Relaxed structures from a DFT study of F2 adsorbed on a free monolayer of MoS2, with one top S in 16 missing

They can include metastable forms and reference structures, such as a clean host or a free molecule. Learned potentials proposed many of the starting structures, and made any amorphous part.

A slab (F2Mo16S31), relaxed in r2SCAN+rVV10 with the first atom held:
49
Lattice="12.6927 0 0 -6.3464 10.9922 0 0 0 20" pbc="T T F"
S 1.587 0.916 5.052
S 6.328 9.176 4.921
S 4.749 0.94 5.029
S 7.915 0.937 5.021
S 11.084 0.917 4.994
S -0.005 3.675 5.019
S 3.168 3.688 5.015
S 6.337 3.678 5.015
S 9.51 3.679 5.008
S -1.593 6.43 4.997
S 1.573 6.432 5.002
S 4.763 6.43 4.957
S 7.908 6.423 4.96
S -3.193 9.206 4.98
S -0.016 9.196 5.018
S 3.167 9.207 4.975
Mo -3.205 7.359 6.523
Mo 3.188 7.366 6.526
Mo 6.331 7.393 6.469
Mo -4.824 10.014 6.511
Mo 4.787 10.05 6.501
Mo -0.028 1.83 6.588
Mo 9.505 1.844 6.565
Mo 3.182 1.875 6.588
Mo 6.335 1.852 6.581
Mo -1.597 4.601 6.561
Mo 1.585 4.604 6.567
Mo 4.76 4.623 6.554
Mo 7.92 4.61 6.555
Mo -0.012 7.356 6.558
Mo -1.611 10.102 6.577
Mo 1.587 10.099 6.57
S 1.505 0.847 8.066
S 4.748 0.937 8.144
S 7.928 0.933 8.132
S 11.089 0.863 8.089
S -0.015 3.689 8.119
S 3.186 3.725 8.124
S 6.34 3.705 8.121
S 9.506 3.692 8.119
S -1.617 6.447 8.097
S 1.596 6.453 8.099
S 4.794 6.518 8.077
S 7.879 6.508 8.072
S -3.25 9.154 8.097
S -0.01 9.178 8.124
S 3.241 9.167 8.093
F -5.625 10.693 9.155
F 1.85 1.564 9.504

A slab (F2Mo16S31), relaxed in r2SCAN+rVV10 with the first atom held:
49
Lattice="12.6927 0 0 -6.3464 10.9922 0 0 0 20" pbc="T T F"
S 1.587 0.916 5.052
S 6.335 9.172 5.015
S 4.743 0.92 5.13
S 7.907 0.924 5.127
S 11.078 0.898 5.075
S -0.028 3.667 5.089
S 6.337 3.658 5.114
S 9.492 3.656 5.101
S -1.607 6.424 5.085
S 1.558 6.429 5.088
S 4.759 6.428 5.053
S 7.897 6.412 5.064
S -3.2 9.195 5.067
S -0.021 9.183 5.11
S 3.159 9.191 5.072
S 3.157 3.657 5.159
Mo -0.001 1.806 6.629
Mo -1.617 4.585 6.642
Mo -3.22 7.342 6.614
Mo 3.173 7.347 6.623
Mo 6.309 7.397 6.572
Mo 4.792 10.032 6.589
Mo -4.827 10.089 6.577
Mo 3.131 1.772 6.701
Mo 6.324 1.84 6.688
Mo 9.509 1.827 6.663
Mo 1.523 4.614 6.662
Mo 4.792 4.634 6.659
Mo 7.913 4.591 6.654
Mo -0.024 7.347 6.651
Mo -1.613 10.082 6.668
Mo 1.578 10.082 6.666
S 3.169 3.699 8.053
S 11.137 0.841 8.179
S 1.496 0.856 8.198
S 7.931 0.916 8.231
S -0.052 3.647 8.193
S 6.349 3.689 8.231
S 9.507 3.672 8.212
S -1.633 6.431 8.187
S 1.572 6.453 8.202
S 4.785 6.529 8.19
S 7.871 6.496 8.166
S -3.278 9.158 8.168
S -0.019 9.162 8.219
S 3.237 9.156 8.184
S 4.744 0.893 8.253
F 3.267 3.872 9.626
F 1.532 1.926 9.838
